Relaxed surfaces of Si5V4As3 (P4mm)

Miller indices refer to the conventional cell with roughly a = 4.8 Å, c = 7.4 Å. A slab's termination, or an adsorbate's site, needn't be the most stable one. Unless it was free, the lattice is the bulk crystal's, which may come from another functional.

A (001) slab (6 As, 10 Si and 8 V atoms), relaxed in RPBE with the first 12 atoms held:
24
Lattice="4.8119 0 0 0 4.8119 0 0 0 28.001" pbc="T T F"
As 2.406 2.406 5.922
Si 0 0 6.51
V 2.406 0 7.081
V 0 2.406 7.081
Si 1.206 1.206 8.978
Si 3.606 1.206 8.978
Si 1.206 3.606 8.978
Si 3.606 3.606 8.978
V 0 0 10.867
V 2.406 2.406 10.875
As 2.406 0 11.935
As 0 2.406 11.935
Si 0 0 13.596
As 2.406 2.406 13.605
V 2.406 0 14.607
V 0 2.406 14.607
Si 1.202 1.202 16.494
Si 3.61 1.202 16.494
Si 1.202 3.61 16.494
Si 3.61 3.61 16.494
V 0 0 18.391
V 2.406 2.406 18.397
As 2.406 0 19.401
As 0 2.406 19.401

A (001) slab with H added as an adsorbate (12 As, 1 H, 20 Si and 16 V atoms), relaxed in RPBE with the first 24 atoms held:
49
Lattice="4.8119 4.8119 0 -4.8119 4.8119 0 0 0 28.001" pbc="T T F"
As 0 2.406 6.109
As -2.406 4.812 6.109
As 2.406 4.812 6.109
As 0 7.218 6.109
V 0 0 7.118
V -2.406 2.406 7.113
V 2.406 2.406 7.113
V 0 4.812 7.118
Si -1.202 1.202 9.016
Si 1.202 1.202 9.016
Si -3.61 3.61 9.016
Si -1.202 3.61 9.016
Si 1.202 3.61 9.016
Si 3.61 3.61 9.016
Si -1.202 6.014 9.016
Si 1.202 6.014 9.016
V 0 2.406 10.903
V -2.406 4.812 10.903
V 2.406 4.812 10.903
V 0 7.218 10.903
Si 0 0 11.935
As -2.406 2.406 11.911
As 2.406 2.406 11.911
Si 0 4.812 11.935
As 0 2.407 13.579
As -2.405 4.812 13.579
As 2.405 4.812 13.579
As 0 7.217 13.579
V 0 0 14.649
V -2.406 2.406 14.634
V 2.406 2.406 14.634
V 0 4.812 14.65
Si -1.204 1.204 16.54
Si 1.204 1.204 16.54
Si -3.608 3.608 16.54
Si -1.208 3.604 16.532
Si 1.208 3.604 16.532
Si 3.608 3.608 16.54
Si -1.208 6.02 16.532
Si 1.208 6.02 16.532
V 0 2.388 18.439
V -2.424 4.812 18.439
V 2.424 4.812 18.439
V 0 7.236 18.439
Si 0 4.812 18.853
Si 0 0 19.445
As -2.406 2.406 19.52
As 2.406 2.406 19.52
H 0 0 20.959

A (001) slab with H added as an adsorbate (12 As, 1 H, 20 Si and 16 V atoms), relaxed in RPBE with the first 24 atoms held:
49
Lattice="4.8119 4.8119 0 -4.8119 4.8119 0 0 0 28.001" pbc="T T F"
As 0 2.406 6.109
As -2.406 4.812 6.109
As 2.406 4.812 6.109
As 0 7.218 6.109
V 0 0 7.118
V -2.406 2.406 7.113
V 2.406 2.406 7.113
V 0 4.812 7.118
Si -1.202 1.202 9.016
Si 1.202 1.202 9.016
Si -3.61 3.61 9.016
Si -1.202 3.61 9.016
Si 1.202 3.61 9.016
Si 3.61 3.61 9.016
Si -1.202 6.014 9.016
Si 1.202 6.014 9.016
V 0 2.406 10.903
V -2.406 4.812 10.903
V 2.406 4.812 10.903
V 0 7.218 10.903
Si 0 0 11.935
As -2.406 2.406 11.911
As 2.406 2.406 11.911
Si 0 4.812 11.935
As 0.001 2.406 13.576
As -2.406 4.813 13.576
As 2.406 4.811 13.576
As -0.001 7.218 13.576
V -2.406 2.406 14.633
V 2.406 2.406 14.631
V 0 0 14.653
V 0 4.812 14.653
Si -1.205 1.205 16.531
Si 1.205 1.205 16.536
Si -3.607 3.607 16.532
Si -1.205 3.607 16.532
Si 1.205 3.607 16.537
Si 3.607 3.607 16.537
Si -1.205 6.017 16.536
Si 1.205 6.017 16.531
V -0.023 2.406 18.432
V -2.406 4.79 18.432
V 2.406 4.835 18.432
V 0.023 7.218 18.432
Si 0 0 19.066
Si 0 4.812 19.066
As 2.406 2.407 19.506
As -2.406 2.407 19.621
H 2.406 2.408 21.036

A (001) slab (12 As, 20 Si and 16 V atoms), relaxed in RPBE with the first 24 atoms held:
48
Lattice="4.8119 4.8119 0 -4.8119 4.8119 0 0 0 28.001" pbc="T T F"
As 0 2.406 6.109
As -2.406 4.812 6.109
As 2.406 4.812 6.109
As 0 7.218 6.109
V 0 0 7.118
V -2.406 2.406 7.113
V 2.406 2.406 7.113
V 0 4.812 7.118
Si -1.202 1.202 9.016
Si 1.202 1.202 9.016
Si -3.61 3.61 9.016
Si -1.202 3.61 9.016
Si 1.202 3.61 9.016
Si 3.61 3.61 9.016
Si -1.202 6.014 9.016
Si 1.202 6.014 9.016
V 0 2.406 10.903
V -2.406 4.812 10.903
V 2.406 4.812 10.903
V 0 7.218 10.903
Si 0 0 11.935
As -2.406 2.406 11.911
As 2.406 2.406 11.911
Si 0 4.812 11.935
As 0 2.406 13.578
As -2.406 4.812 13.578
As 2.406 4.812 13.578
As 0 7.218 13.578
V -2.406 2.406 14.633
V 2.406 2.406 14.633
V 0 0 14.653
V 0 4.812 14.653
Si -1.206 1.206 16.536
Si 1.206 1.206 16.536
Si -3.606 3.606 16.536
Si -1.206 3.606 16.536
Si 1.206 3.606 16.536
Si 3.606 3.606 16.536
Si -1.206 6.018 16.536
Si 1.206 6.018 16.536
V 0 2.406 18.433
V -2.406 4.812 18.433
V 2.406 4.812 18.433
V 0 7.218 18.433
Si 0 0 19.004
Si 0 4.812 19.004
As -2.406 2.406 19.599
As 2.406 2.406 19.599

A (001) slab with S added as an adsorbate (12 As, 1 S, 20 Si and 16 V atoms), relaxed in RPBE with the first 24 atoms held:
49
Lattice="4.8119 4.8119 0 -4.8119 4.8119 0 0 0 28.001" pbc="T T F"
As 0 2.406 6.109
As -2.406 4.812 6.109
As 2.406 4.812 6.109
As 0 7.218 6.109
V 0 0 7.118
V -2.406 2.406 7.113
V 2.406 2.406 7.113
V 0 4.812 7.118
Si -1.202 1.202 9.016
Si 1.202 1.202 9.016
Si -3.61 3.61 9.016
Si -1.202 3.61 9.016
Si 1.202 3.61 9.016
Si 3.61 3.61 9.016
Si -1.202 6.014 9.016
Si 1.202 6.014 9.016
V 0 2.406 10.903
V -2.406 4.812 10.903
V 2.406 4.812 10.903
V 0 7.218 10.903
Si 0 0 11.935
As -2.406 2.406 11.911
As 2.406 2.406 11.911
Si 0 4.812 11.935
As 0.007 2.408 13.577
As -2.404 4.819 13.577
As 2.408 4.809 13.577
As -0.003 7.22 13.577
V -2.404 2.408 14.608
V 0.004 4.816 14.643
V 0.003 0.003 14.655
V 2.408 2.408 14.653
Si -1.21 1.213 16.525
Si -3.599 3.602 16.525
Si -1.202 3.61 16.495
Si 1.204 6.016 16.486
Si 1.203 1.203 16.571
Si 1.206 3.603 16.583
Si 3.609 3.609 16.562
Si -1.208 6.018 16.583
V -0.08 2.385 18.444
V -2.426 4.732 18.444
V 2.401 4.907 18.444
V 0.095 7.213 18.444
Si -0.006 4.805 18.936
Si 4.765 4.765 19.209
As -2.4 2.412 19.479
S 1.272 1.272 20.237
As 3.28 3.28 20.21

A (001) slab (12 As, 20 Si and 16 V atoms), relaxed in RPBE with the first 24 atoms held:
48
Lattice="4.8119 4.8119 0 -4.8119 4.8119 0 0 0 28.001" pbc="T T F"
As 0 2.406 6.109
As -2.406 4.812 6.109
As 2.406 4.812 6.109
As 0 7.218 6.109
V 0 0 7.118
V -2.406 2.406 7.113
V 2.406 2.406 7.113
V 0 4.812 7.118
Si -1.202 1.202 9.016
Si 1.202 1.202 9.016
Si -3.61 3.61 9.016
Si -1.202 3.61 9.016
Si 1.202 3.61 9.016
Si 3.61 3.61 9.016
Si -1.202 6.014 9.016
Si 1.202 6.014 9.016
V 0 2.406 10.903
V -2.406 4.812 10.903
V 2.406 4.812 10.903
V 0 7.218 10.903
Si 0 0 11.935
As -2.406 2.406 11.911
As 2.406 2.406 11.911
Si 0 4.812 11.935
As 0.004 2.406 13.583
As -2.406 4.816 13.583
As 2.407 4.806 13.58
As -0.006 7.219 13.58
V 0.004 4.815 14.645
V 2.402 7.213 14.606
V 0.006 0.006 14.652
V 2.404 2.404 14.662
Si -1.205 1.208 16.522
Si -3.603 3.607 16.522
Si -1.21 3.601 16.497
Si 1.205 6.017 16.498
Si 1.205 1.205 16.615
Si 1.202 3.605 16.589
Si 3.613 3.613 16.556
Si -1.207 6.014 16.589
V -0.149 2.422 18.419
V -2.39 4.663 18.419
V 2.433 4.908 18.442
V 0.096 7.245 18.442
Si 0.018 4.83 18.973
Si 0.062 0.062 19.286
As -2.405 2.407 19.541
As 3.284 3.284 20.195
